Relaxed structures from a DFT study of acetone adsorbed on bare α-Al2O3(0001)

They can include metastable forms and reference structures, such as a clean host or a free molecule. Learned potentials proposed many of the starting structures, and made any amorphous part.

A slab (Al56C3H6O85), relaxed in r2SCAN+rVV10 with the first 35 atoms held:
150
Lattice="12.5758 0 0 -6.2879 10.891 0 0 0 28" pbc="T T F"
Al 0.001 0 5
Al 8.085 1.556 5
Al 3.594 3.112 5
Al -0.897 4.668 5
Al 7.187 6.224 5
Al 2.696 7.78 5
Al -1.796 9.335 5
O 11.002 0.59 5.137
O 1.299 1.069 5.137
O 3.871 1.453 5.137
O 6.511 2.146 5.137
O 9.383 2.625 5.137
O -0.621 3.009 5.137
O 2.019 3.702 5.137
O 4.892 4.181 5.137
O 7.464 4.565 5.137
O -2.472 5.258 5.137
O 0.401 5.737 5.137
O 2.972 6.121 5.137
O 5.612 6.814 5.137
O -4.091 7.293 5.137
O -1.519 7.677 5.137
O 1.121 8.369 5.137
O 3.994 8.848 5.137
O 6.565 9.233 5.137
O -3.37 9.925 5.137
O -0.498 10.404 5.137
O 2.074 10.789 5.137
Al 5.391 1.038 6.002
Al 0.899 2.594 6.002
Al 8.984 4.149 6.002
Al 4.492 5.705 6.002
Al 0.001 7.261 6.002
Al -4.49 8.817 6.002
Al 3.594 10.373 6.002
Al 2.696 0.521 6.285
Al 10.783 2.076 6.284
Al 6.288 3.632 6.284
Al 1.797 5.184 6.285
Al -2.694 6.742 6.284
Al 5.391 8.297 6.283
Al 0.897 9.854 6.283
O 4.279 0.06 7.283
O 6.796 0.559 7.287
O 9.59 0.934 7.285
O -0.219 1.615 7.28
O 2.302 2.115 7.277
O 5.103 2.49 7.283
O 7.868 3.175 7.283
O 10.378 3.675 7.277
O 0.611 4.046 7.277
O 3.384 4.735 7.277
O 5.896 5.231 7.282
O 8.694 5.603 7.283
O -1.115 6.283 7.284
O 1.402 6.784 7.281
O 4.204 7.164 7.287
O 6.972 7.841 7.281
O -3.087 8.339 7.283
O -0.287 8.713 7.282
O 2.482 9.397 7.285
O 4.997 9.897 7.283
O -4.776 10.262 7.275
Al 0.012 0.001 8.173
Al 8.083 1.563 8.183
Al 3.589 3.116 8.177
Al -0.897 4.66 8.177
Al 7.186 6.227 8.18
Al 2.69 7.776 8.182
Al -1.795 9.334 8.179
Al 5.387 1.038 8.582
Al 0.901 2.594 8.611
Al 8.983 4.153 8.576
Al 4.492 5.705 8.583
Al -0.002 7.254 8.581
Al -4.488 8.818 8.579
Al 3.597 10.374 8.559
O 1.114 0.952 9.448
O -0.629 3.227 9.449
O 8.394 0.096 9.501
O 11.159 0.468 9.487
O 3.884 1.659 9.48
O 6.686 2.028 9.481
O 9.198 2.542 9.487
O 2.211 3.599 9.453
O 4.711 4.093 9.481
O 7.479 4.77 9.486
O -2.311 5.139 9.492
O 0.214 5.643 9.479
O 2.986 6.332 9.483
O 5.785 6.702 9.482
O 8.3 7.204 9.483
O -1.506 7.881 9.48
O 1.29 8.251 9.477
O 3.81 8.779 9.501
O 6.585 9.434 9.483
O -3.202 9.81 9.489
O -0.683 10.312 9.482
Al 2.681 0.542 10.485
Al 10.808 2.087 10.472
Al 6.278 3.631 10.479
Al 1.789 5.159 10.483
Al -2.689 6.739 10.48
Al 5.4 8.303 10.486
Al 0.891 9.846 10.485
Al 0.018 0.026 10.752
Al 8.088 1.563 10.77
Al 3.568 3.108 10.76
Al -0.875 4.647 10.763
Al 7.186 6.226 10.763
Al 2.688 7.765 10.767
Al -1.801 9.34 10.761
Al 3.59 10.366 11.54
O 6.962 0.45 11.623
O 9.618 1.147 11.624
O -0.365 1.558 11.574
O 2.443 2.013 11.605
O 5.103 2.7 11.621
O 7.681 3.084 11.626
O -2.009 3.555 11.644
O 0.634 4.218 11.601
O 3.192 4.635 11.629
O 6.068 5.117 11.626
O 8.706 5.816 11.625
O -1.295 6.178 11.624
O 1.571 6.659 11.628
O 4.217 7.366 11.624
O 6.788 7.748 11.629
O -2.911 8.224 11.626
O -0.283 8.916 11.626
O 2.285 9.295 11.616
O 5.183 9.798 11.623
O -4.769 10.483 11.641
O -2.202 10.863 11.627
Al 5.385 1.042 11.734
Al 8.986 4.154 11.673
Al 4.49 5.704 11.734
Al -0.003 7.255 11.736
Al -4.487 8.82 11.703
Al 0.905 2.596 12.095
H 10.88 1.702 13.633
H 11.894 0.331 13.889
O 0.827 2.592 13.963
C 11.494 1.215 14.4
C 0.044 2.095 14.786
H 10.9 0.921 15.262
C 0.254 2.404 16.224
H 1.126 3.034 16.372
H -0.644 2.896 16.61
H 0.349 1.47 16.783

A slab (Al56C3H6O85), relaxed in r2SCAN+rVV10 with the first 35 atoms held:
150
Lattice="12.5758 0 0 -6.2879 10.891 0 0 0 28" pbc="T T F"
Al 0.001 0 5
Al 8.085 1.556 5
Al 3.594 3.112 5
Al -0.897 4.668 5
Al 7.187 6.224 5
Al 2.696 7.78 5
Al -1.796 9.335 5
O 11.002 0.59 5.137
O 1.299 1.069 5.137
O 3.871 1.453 5.137
O 6.511 2.146 5.137
O 9.383 2.625 5.137
O -0.621 3.009 5.137
O 2.019 3.702 5.137
O 4.892 4.181 5.137
O 7.464 4.565 5.137
O -2.472 5.258 5.137
O 0.401 5.737 5.137
O 2.972 6.121 5.137
O 5.612 6.814 5.137
O -4.091 7.293 5.137
O -1.519 7.677 5.137
O 1.121 8.369 5.137
O 3.994 8.848 5.137
O 6.565 9.233 5.137
O -3.37 9.925 5.137
O -0.498 10.404 5.137
O 2.074 10.789 5.137
Al 5.391 1.038 6.002
Al 0.899 2.594 6.002
Al 8.984 4.149 6.002
Al 4.492 5.705 6.002
Al 0.001 7.261 6.002
Al -4.49 8.817 6.002
Al 3.594 10.373 6.002
Al 2.696 0.521 6.284
Al 10.783 2.076 6.283
Al 6.288 3.632 6.284
Al 1.797 5.184 6.285
Al -2.694 6.742 6.284
Al 5.391 8.297 6.283
Al 0.898 9.854 6.283
O 4.279 0.06 7.283
O 6.796 0.559 7.287
O 9.591 0.934 7.285
O -0.219 1.615 7.28
O 2.303 2.115 7.277
O 5.104 2.49 7.283
O 7.868 3.175 7.283
O 10.378 3.675 7.277
O 0.611 4.046 7.277
O 3.384 4.735 7.277
O 5.896 5.231 7.282
O 8.694 5.603 7.284
O -1.115 6.283 7.284
O 1.402 6.784 7.281
O 4.204 7.164 7.287
O 6.972 7.841 7.281
O -3.087 8.339 7.283
O -0.287 8.712 7.282
O 2.482 9.397 7.285
O 4.997 9.897 7.283
O -4.776 10.262 7.275
Al 0.012 0.001 8.173
Al 8.084 1.563 8.183
Al 3.59 3.116 8.177
Al -0.897 4.66 8.177
Al 7.186 6.226 8.18
Al 2.69 7.776 8.182
Al -1.795 9.334 8.18
Al 5.387 1.038 8.582
Al 0.901 2.594 8.611
Al 8.983 4.153 8.576
Al 4.492 5.705 8.583
Al -0.001 7.254 8.582
Al -4.488 8.817 8.579
Al 3.597 10.374 8.559
O 1.115 0.952 9.448
O -0.629 3.227 9.449
O 8.393 0.096 9.501
O 11.16 0.468 9.487
O 3.884 1.658 9.48
O 6.686 2.027 9.481
O 9.198 2.541 9.486
O 2.211 3.599 9.453
O 4.711 4.093 9.481
O 7.479 4.77 9.486
O -2.311 5.139 9.492
O 0.214 5.643 9.479
O 2.987 6.332 9.483
O 5.785 6.701 9.482
O 8.3 7.204 9.483
O -1.506 7.881 9.48
O 1.291 8.251 9.477
O 3.811 8.779 9.501
O 6.585 9.434 9.483
O -3.203 9.81 9.489
O -0.682 10.311 9.482
Al 2.681 0.542 10.485
Al 10.808 2.087 10.472
Al 6.279 3.631 10.479
Al 1.789 5.159 10.483
Al -2.688 6.738 10.48
Al 5.4 8.302 10.486
Al 0.891 9.846 10.484
Al 0.018 0.026 10.752
Al 8.088 1.563 10.77
Al 3.568 3.108 10.76
Al -0.875 4.647 10.763
Al 7.186 6.225 10.763
Al 2.688 7.765 10.767
Al -1.801 9.34 10.761
Al 3.591 10.365 11.541
O 6.962 0.45 11.623
O 9.618 1.147 11.624
O -0.366 1.558 11.574
O 2.444 2.013 11.604
O 5.104 2.7 11.62
O 7.682 3.084 11.627
O -2.009 3.555 11.644
O 0.634 4.218 11.601
O 3.192 4.635 11.629
O 6.068 5.116 11.626
O 8.706 5.815 11.625
O -1.295 6.178 11.624
O 1.572 6.659 11.628
O 4.217 7.366 11.624
O 6.788 7.748 11.629
O -2.911 8.224 11.625
O -0.282 8.915 11.625
O 2.285 9.295 11.617
O 5.183 9.798 11.623
O -4.769 10.483 11.641
O -2.202 10.862 11.627
Al 5.385 1.041 11.734
Al 8.987 4.154 11.679
Al 4.491 5.704 11.735
Al -0.002 7.254 11.737
Al -4.487 8.82 11.7
Al 0.905 2.596 12.093
H 10.902 1.644 13.651
H 11.952 0.293 13.866
O 0.834 2.583 13.962
C 11.538 1.157 14.399
C 0.068 2.061 14.785
H 10.963 0.835 15.264
C 0.279 2.366 16.225
H 1.132 3.022 16.371
H -0.631 2.827 16.621
H 0.408 1.431 16.776

A slab (Al56C3H6O85), relaxed in r2SCAN+rVV10 with the first 35 atoms held:
150
Lattice="12.5758 0 0 -6.2879 10.891 0 0 0 28" pbc="T T F"
Al 0.001 0 5
Al 8.085 1.556 5
Al 3.594 3.112 5
Al -0.897 4.668 5
Al 7.187 6.224 5
Al 2.696 7.78 5
Al -1.796 9.335 5
O 11.002 0.59 5.137
O 1.299 1.069 5.137
O 3.871 1.453 5.137
O 6.511 2.146 5.137
O 9.383 2.625 5.137
O -0.621 3.009 5.137
O 2.019 3.702 5.137
O 4.892 4.181 5.137
O 7.464 4.565 5.137
O -2.472 5.258 5.137
O 0.401 5.737 5.137
O 2.972 6.121 5.137
O 5.612 6.814 5.137
O -4.091 7.293 5.137
O -1.519 7.677 5.137
O 1.121 8.369 5.137
O 3.994 8.848 5.137
O 6.565 9.233 5.137
O -3.37 9.925 5.137
O -0.498 10.404 5.137
O 2.074 10.789 5.137
Al 5.391 1.038 6.002
Al 0.899 2.594 6.002
Al 8.984 4.149 6.002
Al 4.492 5.705 6.002
Al 0.001 7.261 6.002
Al -4.49 8.817 6.002
Al 3.594 10.373 6.002
Al 2.696 0.521 6.285
Al 10.783 2.076 6.284
Al 6.288 3.632 6.284
Al 1.796 5.184 6.285
Al -2.694 6.742 6.284
Al 5.391 8.298 6.283
Al 0.898 9.854 6.283
O 4.279 0.06 7.283
O 6.796 0.559 7.287
O 9.591 0.935 7.285
O -0.219 1.615 7.28
O 2.302 2.115 7.277
O 5.104 2.49 7.282
O 7.868 3.175 7.283
O 10.378 3.675 7.277
O 0.611 4.046 7.277
O 3.384 4.735 7.277
O 5.896 5.231 7.282
O 8.694 5.603 7.283
O -1.115 6.283 7.284
O 1.402 6.784 7.281
O 4.204 7.164 7.287
O 6.972 7.841 7.281
O -3.087 8.339 7.283
O -0.287 8.713 7.282
O 2.482 9.397 7.285
O 4.997 9.897 7.283
O -4.776 10.262 7.275
Al 0.012 0.001 8.173
Al 8.083 1.562 8.183
Al 3.589 3.116 8.176
Al -0.897 4.66 8.177
Al 7.186 6.227 8.18
Al 2.69 7.776 8.182
Al -1.795 9.334 8.179
Al 5.387 1.038 8.582
Al 0.901 2.594 8.611
Al 8.983 4.153 8.575
Al 4.492 5.706 8.583
Al -0.002 7.255 8.581
Al -4.488 8.818 8.579
Al 3.597 10.374 8.56
O 1.114 0.952 9.449
O -0.629 3.227 9.45
O 8.393 0.097 9.5
O 11.16 0.468 9.487
O 3.884 1.659 9.479
O 6.686 2.028 9.481
O 9.198 2.543 9.487
O 2.211 3.599 9.452
O 4.711 4.093 9.481
O 7.479 4.77 9.486
O -2.311 5.138 9.493
O 0.214 5.643 9.479
O 2.987 6.332 9.483
O 5.785 6.702 9.482
O 8.3 7.204 9.483
O -1.506 7.881 9.48
O 1.29 8.251 9.477
O 3.81 8.778 9.5
O 6.585 9.435 9.483
O -3.202 9.81 9.488
O -0.683 10.312 9.482
Al 2.681 0.542 10.485
Al 10.808 2.086 10.472
Al 6.278 3.631 10.479
Al 1.789 5.16 10.482
Al -2.689 6.739 10.48
Al 5.4 8.303 10.486
Al 0.891 9.847 10.484
Al 0.018 0.026 10.754
Al 8.088 1.563 10.77
Al 3.568 3.108 10.76
Al -0.876 4.648 10.763
Al 7.185 6.226 10.763
Al 2.688 7.766 10.766
Al -1.801 9.34 10.761
O 6.962 0.45 11.623
O 9.618 1.148 11.624
O -0.365 1.558 11.577
O 2.444 2.013 11.604
O 5.103 2.7 11.62
O 7.681 3.084 11.626
O -2.009 3.555 11.645
O 0.634 4.219 11.601
O 3.192 4.635 11.628
O 6.067 5.117 11.626
O 8.706 5.816 11.625
O -1.295 6.178 11.624
O 1.572 6.659 11.627
O 4.217 7.367 11.624
O 6.787 7.749 11.629
O -2.911 8.225 11.626
O -0.282 8.916 11.625
O 2.285 9.295 11.617
O 5.183 9.799 11.624
Al 3.591 10.367 11.55
O -4.769 10.483 11.64
O -2.202 10.863 11.627
Al 5.385 1.042 11.734
Al 8.986 4.155 11.669
Al 4.49 5.705 11.733
Al -0.002 7.255 11.735
Al -4.487 8.82 11.704
Al 0.907 2.597 12.093
H 10.881 1.802 13.623
H 11.818 0.386 13.931
O 0.845 2.595 13.962
C 11.457 1.305 14.411
C 0.054 2.123 14.791
H 10.839 1.062 15.272
C 0.308 2.394 16.23
H 1.227 2.955 16.372
H -0.543 2.95 16.634
H 0.338 1.449 16.777

A slab (Al56C3H6O85), relaxed in r2SCAN+rVV10 with the first 35 atoms held:
150
Lattice="12.5758 0 0 -6.2879 10.891 0 0 0 28" pbc="T T F"
Al 0.001 0 5
Al 8.085 1.556 5
Al 3.594 3.112 5
Al -0.897 4.668 5
Al 7.187 6.224 5
Al 2.696 7.78 5
Al -1.796 9.335 5
O 11.002 0.59 5.137
O 1.299 1.069 5.137
O 3.871 1.453 5.137
O 6.511 2.146 5.137
O 9.383 2.625 5.137
O -0.621 3.009 5.137
O 2.019 3.702 5.137
O 4.892 4.181 5.137
O 7.464 4.565 5.137
O -2.472 5.258 5.137
O 0.401 5.737 5.137
O 2.972 6.121 5.137
O 5.612 6.814 5.137
O -4.091 7.293 5.137
O -1.519 7.677 5.137
O 1.121 8.369 5.137
O 3.994 8.848 5.137
O 6.565 9.233 5.137
O -3.37 9.925 5.137
O -0.498 10.404 5.137
O 2.074 10.789 5.137
Al 5.391 1.038 6.002
Al 0.899 2.594 6.002
Al 8.984 4.149 6.002
Al 4.492 5.705 6.002
Al 0.001 7.261 6.002
Al -4.49 8.817 6.002
Al 3.594 10.373 6.002
Al 2.695 0.521 6.284
Al 10.783 2.074 6.284
Al 6.287 3.631 6.284
Al 1.797 5.184 6.285
Al -2.693 6.743 6.284
Al 5.391 8.298 6.284
Al 0.898 9.854 6.284
O 4.279 0.06 7.282
O 6.794 0.559 7.284
O 9.59 0.937 7.287
O -0.218 1.616 7.279
O 2.302 2.115 7.277
O 5.104 2.49 7.281
O 7.869 3.174 7.285
O 10.379 3.675 7.278
O 0.612 4.047 7.277
O 3.385 4.734 7.276
O 5.899 5.23 7.285
O 8.693 5.602 7.283
O -1.116 6.281 7.286
O 1.402 6.784 7.282
O 4.205 7.161 7.286
O 6.971 7.842 7.28
O -3.087 8.338 7.282
O -0.288 8.711 7.282
O 2.481 9.398 7.285
O 4.996 9.898 7.283
O -4.776 10.263 7.276
Al 0.01 0.003 8.176
Al 8.08 1.558 8.184
Al 3.59 3.115 8.175
Al -0.894 4.658 8.178
Al 7.187 6.23 8.181
Al 2.693 7.777 8.18
Al -1.796 9.334 8.178
Al 5.385 1.037 8.581
Al 0.903 2.593 8.611
Al 8.984 4.151 8.563
Al 4.492 5.704 8.583
Al -0.001 7.254 8.581
Al -4.49 8.82 8.581
Al 3.598 10.375 8.57
O 8.387 0.102 9.496
O 11.165 0.475 9.487
O 1.111 0.954 9.453
O 3.884 1.658 9.475
O 6.683 2.025 9.479
O 9.198 2.549 9.497
O -0.625 3.226 9.451
O 2.21 3.6 9.452
O 4.712 4.092 9.48
O 7.489 4.763 9.496
O -2.318 5.136 9.496
O 0.213 5.641 9.482
O 2.986 6.328 9.483
O 5.787 6.699 9.481
O 8.298 7.205 9.479
O -1.506 7.88 9.482
O 1.29 8.25 9.479
O 3.809 8.769 9.491
O 6.581 9.436 9.481
O -3.2 9.811 9.484
O -0.682 10.31 9.48
Al 2.681 0.539 10.481
Al 10.812 2.083 10.476
Al 6.274 3.626 10.482
Al 1.79 5.157 10.486
Al -2.692 6.744 10.483
Al 5.397 8.305 10.481
Al 0.892 9.848 10.481
Al 0.015 0.026 10.76
Al 8.086 1.555 10.772
Al 3.568 3.106 10.757
Al -0.872 4.647 10.764
Al 7.183 6.231 10.766
Al 2.69 7.765 10.762
Al -1.801 9.341 10.76
O 6.961 0.446 11.626
O 9.617 1.143 11.632
O -0.371 1.553 11.602
O 2.445 2.01 11.594
O 5.1 2.698 11.621
O 7.675 3.078 11.621
O -2.016 3.559 11.625
O 0.633 4.213 11.613
Al 8.976 4.156 11.561
O 3.192 4.632 11.63
O 6.065 5.117 11.623
O 8.705 5.821 11.62
O -1.294 6.178 11.624
O 1.573 6.658 11.626
O 4.217 7.366 11.623
O 6.785 7.752 11.629
O -2.913 8.228 11.626
O -0.282 8.917 11.624
O 2.286 9.294 11.619
O 5.181 9.794 11.621
Al 3.592 10.363 11.625
O -4.767 10.482 11.635
O -2.202 10.862 11.625
Al 5.384 1.04 11.738
Al 4.489 5.704 11.734
Al -0.001 7.256 11.726
Al -4.489 8.821 11.722
Al 0.915 2.589 12.103
H 10.992 1.738 13.579
O 0.931 2.492 13.972
H -1.613 3.38 14.062
C 11.18 2.379 14.45
C 0.033 2.328 14.812
H 10.526 2.142 15.285
C 0.426 2.078 16.223
H 1.504 2.114 16.347
H 0.042 1.098 16.52
H -0.067 2.806 16.872
